Relaxed surfaces of YRuSi2 (P21/m)

Miller indices refer to the conventional cell with roughly a = 4.4 Å, b = 4.0 Å, c = 8.2 Å, beta = 101.3°. A slab's termination, or an adsorbate's site, needn't be the most stable one. Unless it was free, the lattice is the bulk crystal's, which may come from another functional.

A (100) slab (4 Ru, 8 Si and 4 Y atoms), relaxed in RPBE:
16
Lattice="4.0195 0 0 0 8.2426 0 0 0 23.3714" pbc="T T F"
Si 3.015 3.186 8.001
Y 1.005 5.592 8.143
Ru 1.005 2.651 9.008
Si 1.005 0.288 9.233
Si 3.015 7.157 9.764
Ru 3.015 4.743 10.001
Si 1.005 3.859 10.985
Y 3.015 1.586 11.294
Y 1.005 6.657 12.077
Si 3.015 4.383 12.386
Ru 1.005 3.5 13.37
Si 1.005 1.086 13.607
Si 3.015 7.955 14.138
Ru 3.015 5.592 14.364
Y 3.015 2.651 15.229
Si 1.005 5.057 15.371

A (100) slab with N added as an adsorbate (1 N, 8 Ru, 16 Si and 8 Y atoms), relaxed in RPBE with the first 18 atoms held:
33
Lattice="8.039 0 0 0 8.2426 0 0 0 23.3714" pbc="T T F"
Si 3.015 3.186 6.751
Si 7.034 3.186 6.751
Y 1.005 5.592 6.893
Y 5.024 5.592 6.893
Ru 1.005 2.651 7.758
Ru 5.024 2.651 7.758
Si 1.005 0.288 7.983
Si 5.024 0.288 7.983
Si 3.015 7.157 8.514
Si 7.034 7.157 8.514
Ru 3.015 4.743 8.751
Ru 7.034 4.743 8.751
Si 1.005 3.859 9.735
Si 5.024 3.859 9.735
Y 3.015 1.586 10.044
Y 7.034 1.586 10.044
Y 1.005 6.657 10.827
Y 5.024 6.657 10.827
Si 3.02 4.365 11.176
Si 7.028 4.364 11.176
Ru 1.005 3.476 12.035
Ru 5.024 3.527 12.142
Si 1.005 1.068 12.256
Si 5.024 1.123 12.43
Si 3.025 7.946 12.832
Si 7.024 7.946 12.832
Ru 2.849 5.576 13.16
Ru 7.199 5.576 13.16
Si 5.024 5.331 13.888
Y 2.851 2.552 14.191
Y 7.198 2.552 14.19
Si 1.005 4.715 14.4
N 1.005 3.188 15.249

A (100) slab with O added as an adsorbate (1 O, 8 Ru, 16 Si and 8 Y atoms), relaxed in RPBE with the first 18 atoms held:
33
Lattice="8.039 0 0 0 8.2426 0 0 0 23.3714" pbc="T T F"
Si 3.015 3.186 6.751
Si 7.034 3.186 6.751
Y 1.005 5.592 6.893
Y 5.024 5.592 6.893
Ru 1.005 2.651 7.758
Ru 5.024 2.651 7.758
Si 1.005 0.288 7.983
Si 5.024 0.288 7.983
Si 3.015 7.157 8.514
Si 7.034 7.157 8.514
Ru 3.015 4.743 8.751
Ru 7.034 4.743 8.751
Si 1.005 3.859 9.735
Si 5.024 3.859 9.735
Y 3.015 1.586 10.044
Y 7.034 1.586 10.044
Y 1.005 6.657 10.827
Y 5.024 6.657 10.827
Si 3.018 4.369 11.169
Si 7.031 4.369 11.169
Ru 1.005 3.468 12.047
Ru 5.024 3.521 12.151
Si 1.005 1.059 12.278
Si 5.024 1.114 12.434
Si 3.022 7.937 12.865
Si 7.026 7.937 12.865
Ru 2.867 5.559 13.17
Ru 7.182 5.559 13.17
Si 5.024 5.3 13.92
Y 2.863 2.557 14.104
Y 7.186 2.557 14.104
Si 1.005 4.738 14.35
O 1.005 3.281 15.305

A (100) slab with O added as an adsorbate (1 O, 8 Ru, 16 Si and 8 Y atoms), relaxed in RPBE with the first 18 atoms held:
33
Lattice="8.039 0 0 0 8.2426 0 0 0 23.3714" pbc="T T F"
Si 3.015 3.186 6.751
Si 7.034 3.186 6.751
Y 1.005 5.592 6.893
Y 5.024 5.592 6.893
Ru 1.005 2.651 7.758
Ru 5.024 2.651 7.758
Si 1.005 0.288 7.983
Si 5.024 0.288 7.983
Si 3.015 7.157 8.514
Si 7.034 7.157 8.514
Ru 3.015 4.743 8.751
Ru 7.034 4.743 8.751
Si 1.005 3.859 9.735
Si 5.024 3.859 9.735
Y 3.015 1.586 10.044
Y 7.034 1.586 10.044
Y 1.005 6.657 10.827
Y 5.024 6.657 10.827
Si 3.044 4.358 11.178
Si 7.004 4.358 11.178
Ru 1.005 3.531 12.079
Ru 5.024 3.454 12.13
Si 1.005 1.101 12.292
Si 5.024 1.091 12.397
Si 3.003 7.958 12.837
Si 7.046 7.958 12.837
Ru 3.163 5.589 13.145
Ru 6.886 5.589 13.145
Si 1.005 5.403 13.866
Si 5.024 4.677 14.271
Y 2.711 2.555 14.356
Y 7.337 2.555 14.356
O 1.005 2.389 15.486

A (100) slab (8 Ru, 16 Si and 8 Y atoms), relaxed in RPBE with the first 18 atoms held:
32
Lattice="8.039 0 0 0 8.2426 0 0 0 23.3714" pbc="T T F"
Si 3.015 3.186 6.751
Si 7.034 3.186 6.751
Y 1.005 5.592 6.893
Y 5.024 5.592 6.893
Ru 1.005 2.651 7.758
Ru 5.024 2.651 7.758
Si 1.005 0.288 7.983
Si 5.024 0.288 7.983
Si 3.015 7.157 8.514
Si 7.034 7.157 8.514
Ru 3.015 4.743 8.751
Ru 7.034 4.743 8.751
Si 1.005 3.859 9.735
Si 5.024 3.859 9.735
Y 3.015 1.586 10.044
Y 7.034 1.586 10.044
Y 1.005 6.657 10.827
Y 5.024 6.657 10.827
Si 3.004 4.384 11.148
Si 7.044 4.384 11.148
Ru 1.005 3.476 12.113
Ru 5.024 3.526 12.128
Si 1.005 1.073 12.324
Si 5.024 1.099 12.375
Si 3.02 7.954 12.857
Si 7.028 7.954 12.857
Ru 2.868 5.586 13.13
Ru 7.181 5.586 13.13
Si 5.024 5.291 13.922
Y 2.995 2.61 13.985
Y 7.054 2.61 13.985
Si 1.005 4.74 14.342
